Relaxed surfaces of Li9Ti20N30 (C2)

Miller indices refer to the conventional cell with roughly a = 20.8 Å, b = 9.1 Å, c = 6.0 Å, beta = 98.2°. A slab's termination, or an adsorbate's site, needn't be the most stable one. Unless it was free, the lattice is the bulk crystal's, which may come from another functional.

A (100) slab (9 Li, 30 N and 20 Ti atoms), relaxed in r2SCAN with the first 12 atoms held:
59
Lattice="5.9407 0 0 0 9.2095 0 0 0 23.1593" pbc="T T F"
Ti 1.478 1.456 11.427
N 0.012 6.291 11.448
N 2.966 6.304 11.422
Ti 4.439 7.697 11.39
Ti 4.491 1.465 11.507
N 0.01 2.867 11.462
N 2.979 2.888 11.514
Li 1.487 4.626 11.47
Li 4.467 4.586 11.51
Ti 1.502 7.7 11.546
N 0.017 9.206 11.458
N 2.967 9.185 11.461
N 4.145 6.116 6.667
N 2.957 6.443 7.065
Li 1.596 4.243 7.192
N 0.056 9.05 7.202
N 2.983 0.015 7.401
N 0.046 2.756 7.414
N 2.951 2.762 7.414
Ti 4.436 7.885 7.419
Ti 4.453 1.596 7.521
Ti 1.661 7.852 7.461
Ti 1.495 1.518 7.551
N 1.489 4.604 9.346
N 1.459 7.477 9.331
N 1.496 1.641 9.44
N 4.462 1.674 9.407
Ti 5.936 3.146 9.403
Ti 3.006 3.159 9.45
N 4.484 7.487 9.376
Li 0.037 9.122 9.424
Li 2.993 0.045 9.467
N 4.463 4.593 9.461
Ti 2.976 6.053 9.458
Ti 5.939 6.03 9.586
N 1.491 1.65 13.54
N 4.466 1.638 13.525
N 1.479 7.526 13.524
N 4.453 7.505 13.524
Li 2.983 9.199 13.502
Li 5.939 9.192 13.505
Ti 0.021 3.12 13.573
Ti 2.966 3.118 13.556
N 1.488 4.58 13.554
N 4.461 4.587 13.563
Ti 2.983 6.035 13.62
Ti 5.927 6.029 13.636
Ti 1.498 1.482 15.429
Ti 4.462 1.489 15.434
Ti 1.479 7.717 15.441
Ti 4.447 7.72 15.421
N 0.001 2.801 15.531
N 2.981 2.794 15.547
N 0.008 6.363 15.53
N 2.969 6.364 15.525
N 0.005 9.179 15.641
N 2.973 9.18 15.629
Li 4.454 4.53 15.684
Li 1.495 4.552 15.682

A (100) slab with Cl added as an adsorbate (1 Cl, 9 Li, 30 N and 20 Ti atoms), relaxed in r2SCAN with the first 36 atoms held:
60
Lattice="5.9407 0 0 0 9.2095 0 0 0 23.1593" pbc="T T F"
Li 4.454 4.53 6.225
Li 1.495 4.552 6.227
N 0.005 9.179 6.268
N 2.973 9.18 6.28
N 0.001 2.801 6.379
N 2.981 2.794 6.363
N 0.008 6.363 6.379
N 2.969 6.364 6.384
Ti 1.498 1.482 6.481
Ti 4.462 1.489 6.476
Ti 1.479 7.717 6.469
Ti 4.447 7.72 6.488
Ti 0.021 3.12 8.336
N 4.461 4.587 8.346
Ti 2.983 6.035 8.29
Ti 5.927 6.029 8.273
N 1.491 1.65 8.37
N 4.466 1.638 8.384
Ti 2.966 3.118 8.354
N 1.488 4.58 8.355
N 1.479 7.526 8.385
N 4.453 7.505 8.385
Li 2.983 9.199 8.408
Li 5.939 9.192 8.405
Ti 4.491 1.465 10.403
N 0.01 2.867 10.447
N 2.979 2.888 10.395
Li 1.487 4.626 10.439
Li 4.467 4.586 10.399
Ti 1.502 7.7 10.363
N 2.967 9.185 10.449
Ti 1.478 1.456 10.483
N 0.012 6.291 10.461
N 2.966 6.304 10.487
Ti 4.439 7.697 10.519
N 0.017 9.206 10.452
Ti 0.018 6.042 12.338
Li 2.975 0.033 12.453
N 1.504 1.662 12.453
N 4.46 1.697 12.478
Ti 3.014 3.174 12.468
Ti 5.939 3.163 12.506
N 1.474 4.587 12.534
N 4.491 4.577 12.458
N 4.513 7.493 12.547
Li 0.023 9.089 12.499
N 1.438 7.468 12.58
Ti 2.969 6.148 12.654
Ti 1.493 1.525 14.347
Ti 4.472 1.581 14.374
N 2.986 0.006 14.485
N 0.047 2.748 14.482
N 2.958 2.758 14.476
N 2.982 6.277 14.577
Ti 1.568 7.853 14.555
Ti 4.379 7.865 14.552
Li 1.607 4.279 14.7
N 0.01 9.137 14.651
Cl 0.004 6.046 15.267
N 2.991 6.897 15.717

A (100) slab (9 Li, 30 N and 20 Ti atoms), relaxed in r2SCAN with the first 36 atoms held:
59
Lattice="5.9407 0 0 0 9.2095 0 0 0 23.1593" pbc="T T F"
Li 4.454 4.53 6.225
Li 1.495 4.552 6.227
N 0.005 9.179 6.268
N 2.973 9.18 6.28
N 0.001 2.801 6.379
N 2.981 2.794 6.363
N 0.008 6.363 6.379
N 2.969 6.364 6.384
Ti 1.498 1.482 6.481
Ti 4.462 1.489 6.476
Ti 1.479 7.717 6.469
Ti 4.447 7.72 6.488
Ti 0.021 3.12 8.336
N 4.461 4.587 8.346
Ti 2.983 6.035 8.29
Ti 5.927 6.029 8.273
N 1.491 1.65 8.37
N 4.466 1.638 8.384
Ti 2.966 3.118 8.354
N 1.488 4.58 8.355
N 1.479 7.526 8.385
N 4.453 7.505 8.385
Li 2.983 9.199 8.408
Li 5.939 9.192 8.405
Ti 4.491 1.465 10.403
N 0.01 2.867 10.447
N 2.979 2.888 10.395
Li 1.487 4.626 10.439
Li 4.467 4.586 10.399
Ti 1.502 7.7 10.363
N 2.967 9.185 10.449
Ti 1.478 1.456 10.483
N 0.012 6.291 10.461
N 2.966 6.304 10.487
Ti 4.439 7.697 10.519
N 0.017 9.206 10.452
Ti 0.011 6.03 12.296
Li 2.979 0.051 12.441
Ti 3.021 3.171 12.43
N 1.505 1.66 12.467
N 4.467 1.693 12.494
Ti 0.003 3.165 12.491
N 4.498 4.581 12.467
Li 0.028 9.054 12.507
N 1.476 4.59 12.552
N 1.434 7.461 12.614
N 4.516 7.477 12.579
Ti 2.956 6.13 12.667
N 2.992 0.02 14.449
Ti 1.501 1.549 14.352
Ti 4.476 1.605 14.38
N 0.056 2.76 14.512
N 2.967 2.751 14.505
N 2.952 6.254 14.59
Ti 1.631 7.879 14.57
Ti 4.34 7.878 14.565
Li 1.715 4.276 14.672
N 0.009 9.055 14.74
N 3.002 6.937 15.752

A (100) slab (9 Li, 30 N and 20 Ti atoms), relaxed in HSE06+D4 with the first 36 atoms held:
59
Lattice="5.9407 0 0 0 9.2095 0 0 0 23.1593" pbc="T T F"
Li 4.454 4.53 6.225
Li 1.495 4.552 6.227
N 0.005 9.179 6.268
N 2.973 9.18 6.28
N 0.001 2.801 6.379
N 2.981 2.794 6.363
N 0.008 6.363 6.379
N 2.969 6.364 6.384
Ti 1.498 1.482 6.481
Ti 4.462 1.489 6.476
Ti 1.479 7.717 6.469
Ti 4.447 7.72 6.488
Ti 0.021 3.12 8.336
N 4.461 4.587 8.346
Ti 2.983 6.035 8.29
Ti 5.927 6.029 8.273
N 1.491 1.65 8.37
N 4.466 1.638 8.384
Ti 2.966 3.118 8.354
N 1.488 4.58 8.355
N 1.479 7.526 8.385
N 4.453 7.505 8.385
Li 2.983 9.199 8.408
Li 5.939 9.192 8.405
Ti 4.491 1.465 10.403
N 0.01 2.867 10.447
N 2.979 2.888 10.395
Li 1.487 4.626 10.439
Li 4.467 4.586 10.399
Ti 1.502 7.7 10.363
N 2.967 9.185 10.449
Ti 1.478 1.456 10.483
N 0.012 6.291 10.461
N 2.966 6.304 10.487
Ti 4.439 7.697 10.519
N 0.017 9.206 10.452
Ti 5.93 6.024 12.3
Li 3.008 0.067 12.406
N 1.494 1.665 12.426
Ti 3.006 3.172 12.419
N 4.464 4.589 12.413
Ti 2.976 6.057 12.445
N 4.456 1.701 12.458
Ti 5.932 3.152 12.466
N 1.487 4.606 12.534
N 1.462 7.459 12.528
N 4.495 7.476 12.475
Li 0.05 9.096 12.452
Ti 1.483 1.51 14.298
Ti 4.437 1.605 14.328
N 2.997 0.028 14.433
N 0.045 2.735 14.435
N 2.945 2.749 14.435
Ti 1.707 7.862 14.382
Ti 4.458 7.893 14.437
N 0.092 9.052 14.633
Li 1.59 4.209 14.653
N 2.994 6.479 14.736
N 4.217 6.156 15.107

A (100) slab with Cl added as an adsorbate (1 Cl, 9 Li, 30 N and 20 Ti atoms), relaxed in HSE06+D4 with the first 36 atoms held:
60
Lattice="5.9407 0 0 0 9.2095 0 0 0 23.1593" pbc="T T F"
Li 4.454 4.53 6.225
Li 1.495 4.552 6.227
N 0.005 9.179 6.268
N 2.973 9.18 6.28
N 0.001 2.801 6.379
N 2.981 2.794 6.363
N 0.008 6.363 6.379
N 2.969 6.364 6.384
Ti 1.498 1.482 6.481
Ti 4.462 1.489 6.476
Ti 1.479 7.717 6.469
Ti 4.447 7.72 6.488
Ti 0.021 3.12 8.336
N 4.461 4.587 8.346
Ti 2.983 6.035 8.29
Ti 5.927 6.029 8.273
N 1.491 1.65 8.37
N 4.466 1.638 8.384
Ti 2.966 3.118 8.354
N 1.488 4.58 8.355
N 1.479 7.526 8.385
N 4.453 7.505 8.385
Li 2.983 9.199 8.408
Li 5.939 9.192 8.405
Ti 4.491 1.465 10.403
N 0.01 2.867 10.447
N 2.979 2.888 10.395
Li 1.487 4.626 10.439
Li 4.467 4.586 10.399
Ti 1.502 7.7 10.363
N 2.967 9.185 10.449
Ti 1.478 1.456 10.483
N 0.012 6.291 10.461
N 2.966 6.304 10.487
Ti 4.439 7.697 10.519
N 0.017 9.206 10.452
Ti 0.012 6.035 12.316
Li 2.975 0.062 12.412
N 1.508 1.679 12.409
N 4.458 1.715 12.432
Ti 3.017 3.186 12.443
N 4.5 4.573 12.425
Ti 5.937 3.173 12.471
N 1.473 4.586 12.503
N 1.437 7.454 12.518
N 4.517 7.476 12.498
Li 0.027 9.054 12.469
Ti 2.958 6.163 12.62
Ti 1.492 1.518 14.283
Ti 4.477 1.575 14.309
N 2.985 0.013 14.4
N 0.047 2.728 14.418
N 2.957 2.739 14.412
N 2.977 6.307 14.505
Ti 1.587 7.856 14.496
Ti 4.361 7.872 14.495
Li 1.602 4.256 14.637
N 0.008 9.137 14.577
Cl 0.001 6.043 15.153
N 2.985 6.936 15.647
